Relaxed structures from a DFT study of Rh on Ge's site in GeSi3 (P-4m2)

They can include metastable forms and reference structures, such as a clean host or a free molecule. Learned potentials proposed many of the starting structures, and made any amorphous part.

A periodic cell (Ge11RhSi36, charge -1), relaxed in r2SCAN:
48
Lattice="-3.8855 -7.7711 -5.4926 3.8855 -7.7711 5.4926 -7.7711 3.8855 5.4926" pbc="T T T"
Si -1.957 -9.716 -2.707
Si -5.841 -5.808 -2.689
Si -1.944 -5.795 -2.689
Si -1.911 -11.69 -1.408
Si -5.849 -7.762 -1.376
Si -1.922 -7.763 -1.382
Si -5.901 -3.861 -1.361
Si -1.96 -3.844 -1.371
Ge -3.857 -11.677 -0.006
Ge -3.88 -7.757 0.002
Ge -7.923 -3.876 -0.014
Ge -3.921 -3.865 0.033
Ge -0.014 -3.76 0.034
Si 0.021 -9.772 1.388
Si -3.867 -9.719 1.377
Si -7.819 -5.817 1.398
Si -3.892 -5.827 1.415
Si 0.013 -5.789 1.392
Si -7.816 -1.941 1.392
Si -3.878 -1.918 1.417
Si -0.01 -13.742 1.518
Si -0.012 -1.761 1.454
Si -5.83 -9.722 2.674
Si -1.927 -9.728 2.739
Si -5.859 -5.838 2.736
Si -1.926 -5.827 2.745
Si -5.857 -1.926 2.728
Si -1.942 -1.939 2.784
Si -6.009 -11.674 3.988
Si 2.169 -7.794 4.048
Si -5.828 -7.809 4.056
Si -1.862 -7.785 4.071
Si -5.836 -3.884 4.066
Si -1.932 -3.899 4.097
Si -5.873 0.028 4.064
Ge -3.852 -7.802 5.439
Rh -7.725 -11.612 5.513
Ge -7.749 -7.906 5.513
Ge 0.151 -7.787 5.451
Ge -7.76 -3.888 5.507
Ge -3.893 -3.901 5.474
Ge -3.928 0.019 5.479
Si -3.888 -5.87 6.839
Si -3.897 -1.933 6.844
Si 0.04 -5.854 6.874
Si -5.809 -5.847 8.202
Si -1.936 -5.845 8.157
Si -5.81 -1.953 8.215

A periodic cell (Ge11RhSi36, charge -1, atomic moments summing to 1 μB), relaxed in r2SCAN:
48
Lattice="-3.8855 -7.7711 -5.4926 3.8855 -7.7711 5.4926 -7.7711 3.8855 5.4926" pbc="T T T"
Si -1.956 -5.829 -2.753
Si -1.952 -9.709 -2.747
Si -5.822 -5.833 -2.745
Si -1.94 -11.67 -1.419
Si -5.842 -7.768 -1.395
Si -1.931 -7.768 -1.402
Si -5.819 -3.882 -1.401
Si -1.936 -3.872 -1.416
Ge -0.008 -11.748 0.003
Ge -3.882 -7.764 -0.004
Ge 0.003 -7.77 0.006
Ge -7.772 -3.883 -0.013
Ge -3.874 -3.875 -0.001
Si -0.011 -13.76 1.393
Si -3.886 -9.717 1.389
Si 0.008 -9.749 1.398
Si -7.777 -5.819 1.402
Si -3.886 -5.825 1.398
Si 0.001 -5.794 1.393
Si -7.779 -1.946 1.397
Si -3.88 -1.93 1.396
Si 0.011 -1.787 1.382
Si -5.823 -9.736 2.745
Si -1.941 -9.72 2.742
Si -5.834 -5.834 2.749
Si -1.943 -5.824 2.745
Si 1.933 -5.836 2.743
Si -5.83 -1.938 2.741
Si -1.928 -1.929 2.74
Si -5.865 -11.666 4.122
Si -5.84 -7.791 4.08
Si -1.947 -7.775 4.081
Si 1.987 -7.767 4.119
Si -5.827 -3.885 4.085
Si -1.942 -3.882 4.084
Si -5.83 0.011 4.079
Ge -3.894 -7.777 5.485
Ge 0.011 -7.775 5.468
Ge -3.883 -3.891 5.496
Ge 0.008 -3.894 5.486
Ge -3.896 0.001 5.505
Ge -7.769 0.083 5.489
Si -3.885 -5.839 6.896
Si 0.004 -5.838 6.886
Si -3.89 -1.947 6.899
Si -5.828 -5.821 8.237
Si -1.932 -5.816 8.233
Rh -3.885 -3.882 10.929

A periodic cell (Ge11RhSi36, charge +1), relaxed in r2SCAN:
48
Lattice="-3.8855 -7.7711 -5.4926 3.8855 -7.7711 5.4926 -7.7711 3.8855 5.4926" pbc="T T T"
Rh -3.873 -7.771 -5.44
Si -5.836 -5.841 -2.756
Si -1.947 -11.653 -1.406
Si -5.83 -7.774 -1.408
Si -1.955 -7.778 -1.406
Si -5.845 -3.885 -1.413
Si -1.971 -3.894 -1.419
Ge -3.882 -11.65 0.001
Ge -3.895 -7.775 0.004
Ge -7.805 -3.895 0.01
Ge -3.903 -3.889 0.001
Si -0.012 -13.609 1.366
Si -3.889 -9.72 1.408
Si 0.009 -9.7 1.431
Si -7.768 -5.839 1.399
Si -3.882 -5.833 1.396
Si 0.013 -5.842 1.425
Si -7.768 -1.939 1.39
Si -3.889 -1.945 1.392
Si -0.011 -1.943 1.364
Si -5.848 -9.707 2.749
Si -1.943 -9.715 2.749
Si -9.719 -5.82 2.722
Si -5.823 -5.826 2.74
Si -1.939 -5.827 2.743
Si -9.717 -1.964 2.716
Si -5.83 -1.949 2.732
Si -1.951 -1.936 2.731
Si -5.917 -11.653 4.127
Si -5.807 -7.768 4.077
Si -1.915 -7.771 4.082
Si -5.823 -3.886 4.078
Si -1.931 -3.888 4.08
Si -5.83 -0.008 4.069
Si 2.043 -7.767 4.155
Ge -7.78 -0.012 5.446
Ge -7.756 -7.759 5.46
Ge -3.863 -7.774 5.484
Ge 0.031 -7.763 5.513
Ge -7.767 -3.886 5.474
Ge -3.879 -3.878 5.48
Ge -3.893 0.005 5.479
Si -3.884 -5.826 6.874
Si -0.012 -5.807 6.906
Si -3.883 -1.937 6.876
Si -5.798 -5.836 8.246
Si -1.972 -5.83 8.243
Si -5.796 -1.931 8.246

A periodic cell (Ge11RhSi36, charge -3), relaxed in r2SCAN:
48
Lattice="-3.8855 -7.7711 -5.4926 3.8855 -7.7711 5.4926 -7.7711 3.8855 5.4926" pbc="T T T"
Si -1.963 -9.72 -2.733
Si -5.822 -5.816 -2.744
Si -1.983 -5.807 -2.74
Si -1.949 -11.694 -1.435
Si -5.855 -7.758 -1.403
Si -1.928 -7.762 -1.413
Si -5.82 -3.866 -1.393
Si -1.917 -3.841 -1.427
Ge -0.041 -11.825 0.024
Ge -3.885 -7.762 -0.014
Ge -0.015 -7.77 0.01
Ge -7.776 -3.868 -0.038
Ge -3.865 -3.865 -0.013
Ge 0.001 -3.735 0.02
Si -0.027 -13.879 1.409
Si -0.002 -9.785 1.365
Si -3.907 -9.724 1.377
Si -7.793 -5.805 1.395
Si -3.9 -5.821 1.388
Si -0.02 -5.763 1.357
Si -7.804 -1.949 1.399
Si -3.876 -1.917 1.382
Si 0.037 -1.671 1.384
Si -5.825 -9.773 2.747
Si -1.953 -9.721 2.727
Si 1.913 -9.678 2.726
Si 1.889 -5.861 2.724
Si -5.854 -5.845 2.747
Si -1.959 -5.826 2.734
Si -5.838 -1.925 2.733
Si -1.908 -1.918 2.726
Si -5.883 -11.688 4.136
Si -5.881 -7.814 4.077
Si -1.983 -7.779 4.071
Si 1.973 -7.764 4.088
Si -5.846 -3.881 4.076
Si -1.963 -3.879 4.066
Si -5.84 0.027 4.076
Ge 0.003 -7.791 5.411
Ge -3.928 -7.774 5.477
Ge -3.898 -3.897 5.487
Ge -0.009 -3.908 5.471
Ge -3.902 -0.001 5.51
Si 0.007 -5.868 6.858
Si -3.896 -5.84 6.901
Si -3.907 -1.954 6.905
Si -1.912 -5.797 8.216
Rh -3.914 -3.879 10.877

A periodic cell (Ge11RhSi36, charge -2, atomic moments summing to 0.5 μB), relaxed in r2SCAN:
48
Lattice="-3.8855 -7.7711 -5.4926 3.8855 -7.7711 5.4926 -7.7711 3.8855 5.4926" pbc="T T T"
Si -1.95 -9.726 -2.711
Si -5.822 -5.819 -2.73
Si -1.952 -5.8 -2.711
Si -1.933 -11.702 -1.424
Si -5.856 -7.761 -1.394
Si -1.929 -7.765 -1.397
Si -5.862 -3.872 -1.384
Si -1.94 -3.837 -1.406
Ge -0.011 -11.815 0.014
Ge -3.89 -7.764 -0.007
Ge -0.006 -7.772 0.006
Ge -7.853 -3.874 -0.036
Ge -3.894 -3.868 0.003
Ge -0.008 -3.739 0.018
Si -0.006 -9.785 1.358
Si -3.898 -9.723 1.384
Si -7.805 -5.808 1.393
Si -3.899 -5.825 1.397
Si -0.021 -5.768 1.354
Si -7.804 -1.946 1.39
Si -3.87 -1.918 1.392
Si 0.034 -1.721 1.43
Si 0.008 -13.814 1.458
Si -5.842 -9.759 2.723
Si -1.944 -9.728 2.73
Si -5.857 -5.839 2.737
Si -1.947 -5.824 2.735
Si 1.903 -5.838 2.695
Si -5.841 -1.925 2.723
Si -1.919 -1.928 2.749
Si 2.02 -7.772 4.01
Si -5.986 -11.678 4.112
Si -5.858 -7.81 4.06
Si -1.934 -7.781 4.067
Si -5.841 -3.881 4.067
Si -1.946 -3.887 4.079
Si -5.857 0.028 4.064
Ge 0.065 -7.783 5.426
Ge -3.898 -7.786 5.456
Rh 3.805 -7.757 5.457
Ge -3.896 -3.896 5.477
Ge 0.009 -3.904 5.48
Ge -3.917 0.012 5.491
Si -3.894 -5.852 6.867
Si 0.016 -5.856 6.871
Si -3.907 -1.941 6.87
Si -5.853 -5.827 8.186
Si -1.935 -5.807 8.201

A periodic cell (Ge11RhSi36, atomic moments summing to 0.5 μB), relaxed in r2SCAN:
48
Lattice="-3.8855 -7.7711 -5.4926 3.8855 -7.7711 5.4926 -7.7711 3.8855 5.4926" pbc="T T T"
Si -1.955 -9.71 -2.737
Si -5.84 -5.826 -2.725
Si -1.95 -5.825 -2.74
Si -1.929 -11.669 -1.405
Si -5.841 -7.768 -1.392
Si -1.936 -7.768 -1.396
Si -5.875 -3.876 -1.389
Si -1.97 -3.874 -1.394
Ge -3.871 -11.662 -0.002
Ge -3.885 -7.759 -0.003
Rh -11.605 -3.881 0.034
Ge -7.863 -3.881 -0.002
Ge -3.917 -3.877 0.018
Ge -0.014 -3.829 -0.008
Si -0.02 -13.679 1.431
Si -3.873 -9.713 1.385
Si 0.02 -9.735 1.414
Si -7.797 -5.825 1.397
Si -3.888 -5.829 1.407
Si 0.016 -5.814 1.411
Si -7.794 -1.936 1.391
Si -3.887 -1.931 1.406
Si -0.025 -1.862 1.423
Si -5.831 -9.707 2.701
Si -1.934 -9.723 2.743
Si -5.844 -5.829 2.737
Si -1.933 -5.828 2.745
Si -5.847 -1.937 2.731
Si -1.957 -1.943 2.767
Si -5.948 -11.655 4.038
Si -5.817 -7.786 4.064
Si -1.887 -7.779 4.076
Si 2.114 -7.778 4.115
Si -5.83 -3.884 4.073
Si -1.937 -3.897 4.095
Si -5.851 0.012 4.067
Ge -7.751 -7.832 5.487
Ge -3.857 -7.786 5.46
Ge 0.093 -7.777 5.48
Ge -7.762 -3.887 5.493
Ge -3.89 -3.895 5.482
Ge -3.912 0.013 5.48
Si -3.887 -5.851 6.861
Si 0.014 -5.833 6.886
Si -3.89 -1.936 6.86
Si -5.801 -5.841 8.234
Si -1.95 -5.838 8.196
Si -5.8 -1.942 8.236

A periodic cell (Ge23RhSi72, charge -1), relaxed in r2SCAN:
96
Lattice="7.7711 0 -10.9852 3.8855 11.6566 -5.4926 7.7711 3.8855 10.9852" pbc="T T T"
Si 9.743 9.758 -13.765
Si 9.709 5.821 -13.718
Si 9.732 7.785 -12.42
Si 9.704 11.669 -12.371
Si 13.602 11.667 -12.376
Rh 7.866 0.202 -10.966
Ge 7.799 7.753 -11.017
Ge 11.651 7.772 -10.987
Ge 11.655 11.658 -10.976
Ge 7.782 3.819 -10.94
Si 7.777 5.805 -9.588
Si 11.65 5.826 -9.583
Si 7.797 9.689 -9.618
Si 11.656 9.716 -9.573
Si 15.554 13.596 -9.573
Si 7.71 1.916 -9.415
Si 9.699 1.975 -8.183
Si 5.831 5.825 -8.23
Si 9.71 5.826 -8.23
Si 9.711 9.709 -8.231
Si 13.601 9.706 -8.235
Si 13.61 13.597 -8.228
Si 5.786 1.998 -8.143
Si 5.667 11.53 -6.965
Si 9.728 3.908 -6.853
Si 5.808 7.769 -6.897
Si 9.71 7.767 -6.88
Si 13.595 7.763 -6.894
Si 9.653 11.655 -6.881
Si 13.59 11.652 -6.886
Si 5.792 3.922 -6.832
Ge 3.88 0.001 -5.482
Ge 7.767 3.893 -5.472
Ge 11.668 3.894 -5.461
Ge 7.755 7.771 -5.491
Ge 11.662 7.755 -5.473
Ge 3.875 7.862 -5.463
Ge 7.646 11.639 -5.518
Ge 11.626 11.648 -5.495
Ge 15.546 11.656 -5.491
Ge 3.86 3.928 -5.441
Si 3.873 9.946 -4.217
Si 3.874 1.945 -4.072
Si 7.771 1.945 -4.071
Si 7.776 5.837 -4.072
Si 3.867 5.883 -4.072
Si 7.751 9.721 -4.09
Si 11.658 9.709 -4.083
Si 15.548 9.708 -4.093
Si 11.647 13.597 -4.09
Si 15.551 13.61 -4.089
Si 11.692 5.82 -4.043
Si 9.703 9.701 -2.757
Si 5.787 9.758 -2.784
Si 9.688 13.584 -2.764
Si 13.6 13.588 -2.757
Si 5.82 1.94 -2.734
Si 5.82 5.84 -2.741
Si 9.728 5.818 -2.732
Si 13.652 5.785 -2.702
Si 13.61 9.684 -2.746
Si 13.836 3.811 -1.353
Si 1.935 3.855 -1.394
Si 5.836 3.893 -1.395
Si 9.778 3.883 -1.381
Si 13.63 7.747 -1.382
Si 5.808 7.802 -1.422
Si 9.721 7.769 -1.398
Si 9.711 11.644 -1.414
Si 13.614 11.639 -1.418
Ge 3.883 3.872 0.004
Ge 7.8 3.883 -0.003
Ge 11.786 3.874 -0.02
Ge 7.763 7.781 -0.016
Ge 11.67 7.754 0.001
Ge 11.664 11.632 -0.027
Ge 7.776 11.65 0.005
Si 3.837 1.926 1.402
Si 7.77 5.834 1.396
Si 11.683 5.814 1.408
Si 7.78 9.711 1.41
Si 11.666 9.705 1.399
Si 11.659 13.571 1.37
Si 5.825 5.819 2.739
Si 9.725 5.82 2.732
Si 9.726 9.702 2.748
Si 13.626 13.542 2.67
Si 9.734 13.585 2.738
Si 5.819 3.875 4.084
Si 9.715 3.879 4.082
Si 9.724 7.764 4.09
Si 9.725 11.649 4.089
Ge 7.77 3.871 5.479
Ge 7.773 7.763 5.481
Si 7.774 5.825 6.882
Si 9.694 5.784 8.246

A periodic cell (Ge23RhSi72, charge -1), relaxed in r2SCAN:
96
Lattice="7.7711 0 -10.9852 3.8855 11.6566 -5.4926 7.7711 3.8855 10.9852" pbc="T T T"
Si 9.707 5.814 -13.716
Si 9.739 9.737 -13.741
Si 9.724 7.773 -12.412
Si 9.698 11.659 -12.365
Si 13.606 11.662 -12.367
Ge 7.792 7.731 -11.006
Ge 11.649 7.77 -10.983
Ge 7.764 11.652 -10.967
Ge 11.654 11.659 -10.974
Ge 7.772 3.779 -10.933
Si 7.771 5.79 -9.583
Si 11.649 5.821 -9.581
Si 7.799 9.672 -9.612
Si 11.654 9.713 -9.574
Si 15.558 13.596 -9.569
Si 7.701 1.863 -9.407
Si 9.701 1.965 -8.183
Si 5.829 5.832 -8.229
Si 9.709 5.83 -8.228
Si 9.711 9.712 -8.228
Si 13.599 9.714 -8.236
Si 5.778 1.988 -8.136
Si 5.685 11.56 -7.019
Si 9.725 3.906 -6.859
Si 5.809 7.776 -6.897
Si 9.713 7.768 -6.881
Si 13.595 7.766 -6.898
Si 9.654 11.657 -6.886
Si 13.59 11.655 -6.889
Si 5.799 3.928 -6.843
Ge 3.869 3.937 -5.457
Ge 7.766 3.895 -5.472
Ge 11.667 3.893 -5.464
Ge 7.757 7.771 -5.492
Ge 11.662 7.758 -5.476
Ge 3.877 7.887 -5.466
Ge 7.64 11.643 -5.529
Ge 11.626 11.65 -5.494
Ge 15.546 11.66 -5.49
Si 3.863 9.958 -4.168
Si 7.775 1.943 -4.074
Si 3.887 1.963 -4.087
Si 7.777 5.834 -4.072
Si 11.688 5.82 -4.051
Si 3.871 5.895 -4.074
Si 7.741 9.72 -4.096
Si 11.654 9.705 -4.083
Si 15.546 9.705 -4.096
Si 11.649 13.592 -4.088
Si 15.558 13.608 -4.088
Si 9.694 9.707 -2.758
Si 5.787 9.754 -2.768
Si 9.686 13.587 -2.762
Si 13.606 13.591 -2.753
Si 5.825 1.948 -2.737
Si 9.727 1.947 -2.735
Si 5.823 5.845 -2.738
Si 9.728 5.824 -2.732
Si 13.647 5.794 -2.715
Si 13.608 9.69 -2.744
Si 1.928 3.846 -1.395
Si 13.847 3.839 -1.358
Si 5.835 3.893 -1.396
Si 9.779 3.884 -1.382
Si 13.623 7.745 -1.388
Si 5.811 7.798 -1.415
Si 9.714 7.77 -1.398
Si 9.705 11.644 -1.414
Si 13.612 11.639 -1.416
Rh 0.127 0.18 0.011
Ge 3.881 3.873 0.004
Ge 7.8 3.883 0
Ge 11.792 3.877 -0.022
Ge 7.76 7.778 -0.004
Ge 11.665 7.757 0.003
Ge 11.657 11.634 -0.029
Ge 7.776 11.654 0.015
Si 3.837 1.92 1.398
Si 7.772 5.828 1.401
Si 11.679 5.809 1.405
Si 7.779 9.709 1.414
Si 11.665 9.704 1.398
Si 11.66 13.565 1.368
Si 5.825 5.822 2.744
Si 9.726 5.824 2.737
Si 9.726 9.714 2.75
Si 13.629 13.54 2.663
Si 9.742 13.603 2.743
Si 5.818 3.873 4.084
Si 9.717 3.878 4.083
Si 9.725 7.769 4.085
Si 9.726 11.66 4.086
Ge 7.77 3.872 5.481
Ge 7.774 7.768 5.476
Si 7.774 5.827 6.874
Si 9.708 5.801 8.219

A periodic cell (Ge23RhSi72, charge +1), relaxed in r2SCAN:
96
Lattice="7.7711 0 -10.9852 3.8855 11.6566 -5.4926 7.7711 3.8855 10.9852" pbc="T T T"
Si 9.724 7.779 -12.399
Si 9.714 11.658 -12.385
Si 13.609 11.659 -12.379
Ge 11.654 7.773 -10.987
Ge 11.66 11.655 -10.986
Si 7.772 1.886 -9.626
Si 7.776 5.815 -9.583
Si 11.66 5.823 -9.591
Si 7.772 9.716 -9.578
Si 11.655 9.714 -9.585
Si 15.543 13.611 -9.578
Si 9.718 1.923 -8.253
Si 9.719 5.823 -8.247
Si 9.713 9.703 -8.236
Si 13.598 9.713 -8.243
Si 13.603 13.595 -8.235
Si 5.837 3.879 -6.904
Si 9.702 3.882 -6.907
Si 5.836 7.759 -6.903
Si 9.716 7.759 -6.891
Si 13.603 7.771 -6.901
Si 5.775 11.652 -6.865
Si 9.701 11.653 -6.908
Si 13.588 11.651 -6.898
Ge 7.769 3.878 -5.495
Ge 11.66 3.877 -5.51
Ge 7.772 7.767 -5.495
Ge 11.667 7.766 -5.492
Rh 3.887 11.655 -5.496
Ge 7.753 11.655 -5.483
Ge 11.642 11.657 -5.493
Ge 15.537 11.654 -5.5
Si 3.886 1.935 -4.082
Si 7.774 1.938 -4.09
Si 3.891 5.835 -4.089
Si 7.779 5.824 -4.097
Si 11.654 5.812 -4.095
Si 7.774 9.708 -4.094
Si 11.655 9.711 -4.097
Si 15.541 9.713 -4.096
Si 3.891 9.765 -4.128
Si 11.656 13.6 -4.094
Si 15.539 13.59 -4.093
Si 5.837 5.831 -2.755
Si 5.836 9.734 -2.756
Si 9.717 9.714 -2.751
Si 13.599 9.716 -2.757
Si 13.597 13.599 -2.75
Si 17.483 13.621 -2.763
Si 5.83 1.947 -2.745
Si 9.721 5.83 -2.747
Si 13.615 5.83 -2.746
Si 9.717 13.598 -2.749
Si 1.951 3.891 -1.409
Si 5.839 3.891 -1.406
Si 9.73 3.886 -1.414
Si 13.658 3.89 -1.367
Si 5.816 7.772 -1.414
Si 9.716 7.774 -1.407
Si 13.592 7.774 -1.413
Si 9.715 11.655 -1.409
Si 13.598 11.655 -1.411
Ge 3.893 3.882 -0.005
Ge 7.787 3.888 -0.001
Ge 11.678 3.882 0.014
Ge 7.769 7.775 -0.016
Ge 11.657 7.771 -0.002
Ge 15.54 7.755 -0.025
Ge 7.786 11.659 0.01
Ge 11.657 11.654 -0.006
Ge 15.538 11.654 -0.011
Si 3.89 1.943 1.399
Si 7.766 5.832 1.393
Si 11.652 5.83 1.399
Si 7.769 9.709 1.398
Si 11.652 9.714 1.397
Si 11.654 13.595 1.396
Si 5.828 5.832 2.74
Si 9.708 5.831 2.739
Si 13.594 5.81 2.732
Si 9.712 9.711 2.739
Si 13.596 9.703 2.733
Si 9.73 13.599 2.755
Si 13.581 13.59 2.751
Si 5.832 3.887 4.078
Si 9.707 3.887 4.081
Si 9.713 7.771 4.083
Si 9.709 11.652 4.084
Ge 7.769 3.883 5.49
Ge 11.648 3.884 5.489
Ge 7.772 7.772 5.488
Ge 11.65 7.768 5.486
Ge 11.659 11.671 5.471
Si 7.772 5.828 6.887
Si 9.696 5.832 8.247
Si 9.713 9.72 8.23

A periodic cell (Ge23RhSi72, atomic moments summing to 0.5 μB), relaxed in r2SCAN:
96
Lattice="7.7711 0 -10.9852 3.8855 11.6566 -5.4926 7.7711 3.8855 10.9852" pbc="T T T"
Si 9.727 9.734 -13.752
Si 9.725 7.775 -12.407
Si 9.711 11.656 -12.382
Si 13.604 11.658 -12.379
Rh 7.822 0.093 -10.976
Ge 7.773 3.834 -10.973
Ge 11.654 7.768 -10.99
Ge 7.769 11.652 -10.982
Ge 11.657 11.654 -10.982
Si 7.777 5.806 -9.582
Si 11.658 5.823 -9.586
Si 7.786 9.694 -9.598
Si 11.657 9.709 -9.583
Si 15.551 13.598 -9.578
Si 7.743 1.899 -9.508
Si 9.719 1.944 -8.217
Si 5.803 1.959 -8.196
Si 9.718 5.826 -8.239
Si 9.715 9.709 -8.237
Si 13.599 9.711 -8.241
Si 13.609 13.596 -8.235
Si 5.82 3.901 -6.87
Si 9.718 3.892 -6.884
Si 5.829 7.763 -6.903
Si 9.717 7.765 -6.89
Si 13.599 7.766 -6.902
Si 5.733 11.598 -6.931
Si 9.68 11.654 -6.897
Si 13.595 11.651 -6.895
Ge 3.874 3.906 -5.477
Ge 7.773 3.886 -5.484
Ge 11.665 3.884 -5.486
Ge 3.886 7.829 -5.496
Ge 7.769 7.766 -5.494
Ge 11.666 7.762 -5.486
Ge 7.703 11.646 -5.503
Ge 11.638 11.651 -5.497
Ge 15.543 11.653 -5.492
Si 3.881 9.853 -4.162
Si 3.886 1.943 -4.085
Si 7.777 1.939 -4.085
Si 7.777 5.827 -4.084
Si 11.674 5.815 -4.074
Si 3.884 5.863 -4.086
Si 7.765 9.711 -4.094
Si 11.657 9.708 -4.092
Si 15.547 9.704 -4.095
Si 11.653 13.594 -4.095
Si 15.547 13.599 -4.092
Si 5.815 9.741 -2.769
Si 9.712 9.708 -2.753
Si 13.605 9.702 -2.752
Si 9.705 13.593 -2.757
Si 13.6 13.594 -2.754
Si 5.829 1.942 -2.745
Si 1.944 5.822 -2.745
Si 5.829 5.835 -2.746
Si 9.726 5.822 -2.743
Si 13.633 5.81 -2.731
Si 1.94 3.868 -1.402
Si 5.838 3.887 -1.403
Si 9.755 3.882 -1.4
Si 13.743 3.853 -1.369
Si 5.818 7.784 -1.417
Si 9.718 7.768 -1.406
Si 13.611 7.76 -1.402
Si 13.605 11.647 -1.415
Si 9.712 11.65 -1.413
Ge 3.888 3.88 -0.002
Ge 7.795 3.884 -0.003
Ge 11.732 3.88 -0.005
Ge 7.768 7.777 -0.013
Ge 11.663 7.763 -0.003
Ge 11.659 11.642 -0.018
Ge 15.551 11.637 -0.018
Ge 7.78 11.653 0.005
Si 3.869 1.932 1.396
Si 7.773 5.829 1.393
Si 11.667 5.821 1.402
Si 7.775 9.709 1.404
Si 11.659 9.706 1.396
Si 11.659 13.58 1.381
Si 5.831 5.824 2.74
Si 9.719 5.824 2.738
Si 9.719 9.708 2.743
Si 13.599 9.706 2.743
Si 9.735 13.592 2.744
Si 13.606 13.565 2.709
Si 5.827 3.88 4.082
Si 9.715 3.88 4.082
Si 9.719 7.766 4.084
Si 9.716 11.651 4.084
Ge 7.771 3.877 5.485
Ge 7.772 7.767 5.481
Si 7.774 5.826 6.88
Si 9.7 5.812 8.236

A periodic cell (Ge11RhSi36, charge +1), relaxed in HSE06:
48
Lattice="-3.8855 -7.7711 -5.4926 3.8855 -7.7711 5.4926 -7.7711 3.8855 5.4926" pbc="T T T"
Rh -3.873 -7.771 -5.44
Si -5.836 -5.841 -2.756
Si -1.947 -11.653 -1.406
Si -5.83 -7.774 -1.408
Si -1.955 -7.778 -1.406
Si -5.845 -3.885 -1.413
Si -1.971 -3.894 -1.419
Ge -3.882 -11.65 0.001
Ge -3.895 -7.775 0.004
Ge -7.805 -3.895 0.01
Ge -3.903 -3.889 0.001
Si -0.012 -13.609 1.366
Si -3.889 -9.72 1.408
Si 0.009 -9.7 1.431
Si -7.768 -5.839 1.399
Si -3.882 -5.833 1.396
Si 0.013 -5.842 1.425
Si -7.768 -1.939 1.39
Si -3.889 -1.945 1.392
Si -0.011 -1.943 1.364
Si -5.848 -9.707 2.749
Si -1.943 -9.715 2.749
Si -9.719 -5.82 2.722
Si -5.823 -5.826 2.74
Si -1.939 -5.827 2.743
Si -9.717 -1.964 2.716
Si -5.83 -1.949 2.732
Si -1.951 -1.936 2.731
Si -5.917 -11.653 4.127
Si -5.807 -7.768 4.077
Si -1.915 -7.771 4.082
Si -5.823 -3.886 4.078
Si -1.931 -3.888 4.08
Si -5.83 -0.008 4.069
Si 2.043 -7.767 4.155
Ge -7.78 -0.012 5.446
Ge -7.756 -7.759 5.46
Ge -3.863 -7.774 5.484
Ge 0.031 -7.763 5.513
Ge -7.767 -3.886 5.474
Ge -3.879 -3.878 5.48
Ge -3.893 0.005 5.479
Si -3.884 -5.826 6.874
Si -0.012 -5.807 6.906
Si -3.883 -1.937 6.876
Si -5.798 -5.836 8.246
Si -1.972 -5.83 8.243
Si -5.796 -1.931 8.246

A periodic cell (Ge11RhSi36, net moment 1 μB), relaxed in HSE06:
48
Lattice="-3.8855 -7.7711 -5.4926 3.8855 -7.7711 5.4926 -7.7711 3.8855 5.4926" pbc="T T T"
Si -1.955 -9.711 -2.737
Si -5.849 -5.824 -2.723
Si -1.95 -5.824 -2.742
Si -1.931 -11.671 -1.404
Si -5.838 -7.767 -1.392
Si -1.935 -7.767 -1.399
Si -5.884 -3.876 -1.384
Si -1.964 -3.873 -1.395
Ge -3.874 -11.661 -0.001
Ge -3.882 -7.76 -0.003
Ge 0.005 -7.773 0.007
Rh -11.602 -3.878 0.031
Ge -7.878 -3.882 -0.005
Ge -3.916 -3.877 0.009
Ge -0.01 -3.81 -0.007
Si -0.026 -13.694 1.438
Si -3.87 -9.71 1.385
Si 0.022 -9.746 1.409
Si -7.796 -5.824 1.396
Si -3.886 -5.826 1.402
Si 0.015 -5.804 1.405
Si -7.792 -1.939 1.389
Si -3.886 -1.935 1.403
Si -0.028 -1.844 1.428
Si -5.829 -9.704 2.703
Si -1.931 -9.723 2.745
Si -5.842 -5.832 2.737
Si -1.932 -5.829 2.745
Si -5.845 -1.938 2.732
Si -1.96 -1.944 2.77
Si -5.954 -11.655 4.03
Si -5.815 -7.786 4.07
Si -1.878 -7.779 4.081
Si 2.121 -7.777 4.113
Si -5.837 -3.886 4.074
Si -1.942 -3.899 4.099
Si -5.847 0.013 4.068
Ge -7.754 -7.851 5.488
Ge -3.853 -7.788 5.461
Ge 0.105 -7.781 5.48
Ge -3.897 -3.891 5.484
Ge -3.908 0.012 5.482
Si -3.888 -5.851 6.858
Si 0.01 -5.837 6.879
Si -3.888 -1.934 6.863
Si -5.799 -5.838 8.234
Si -1.952 -5.838 8.195
Si -5.801 -1.943 8.235

A periodic cell (Ge11RhSi36, charge -1), relaxed in HSE06:
48
Lattice="-3.8855 -7.7711 -5.4926 3.8855 -7.7711 5.4926 -7.7711 3.8855 5.4926" pbc="T T T"
Si -3.906 -5.986 -3.959
Si -1.957 -9.719 -2.704
Si -5.854 -5.798 -2.684
Si -1.948 -5.786 -2.688
Si -1.913 -11.698 -1.406
Si -5.846 -7.759 -1.381
Si -1.918 -7.758 -1.391
Si -1.95 -3.837 -1.365
Si -5.924 -3.855 -1.349
Ge 0.017 -11.815 0.024
Ge -3.86 -11.673 -0.002
Ge -3.875 -7.75 -0.005
Ge 0.007 -7.776 0.022
Ge -7.954 -3.872 -0.014
Ge -3.925 -3.866 0.019
Ge -0.004 -3.734 0.037
Si 0.019 -9.786 1.38
Si -3.861 -9.708 1.373
Si -7.819 -5.813 1.396
Si -3.889 -5.822 1.41
Si 0.009 -5.776 1.382
Si -7.818 -1.939 1.394
Si -3.874 -1.925 1.412
Si -0.014 -1.74 1.464
Si -5.824 -9.72 2.673
Si -1.924 -9.727 2.743
Si -5.857 -5.842 2.736
Si -1.926 -5.832 2.746
Si -5.853 -1.929 2.725
Si -1.945 -1.945 2.789
Si -6.023 -11.678 3.97
Si 2.194 -7.798 4.044
Si -5.83 -7.81 4.062
Si -1.849 -7.786 4.084
Si -5.844 -3.886 4.067
Si -1.941 -3.905 4.105
Si -5.865 0.026 4.063
Ge -3.85 -7.802 5.438
Ge 0.179 -7.8 5.443
Rh -7.713 -11.605 5.516
Ge -3.903 -3.902 5.48
Ge -3.922 0.018 5.481
Si -3.888 -5.873 6.84
Si -3.897 -1.934 6.85
Si 0.042 -5.866 6.859
Si -5.812 -5.845 8.199
Si -1.929 -5.848 8.15
Si -5.816 -1.96 8.213
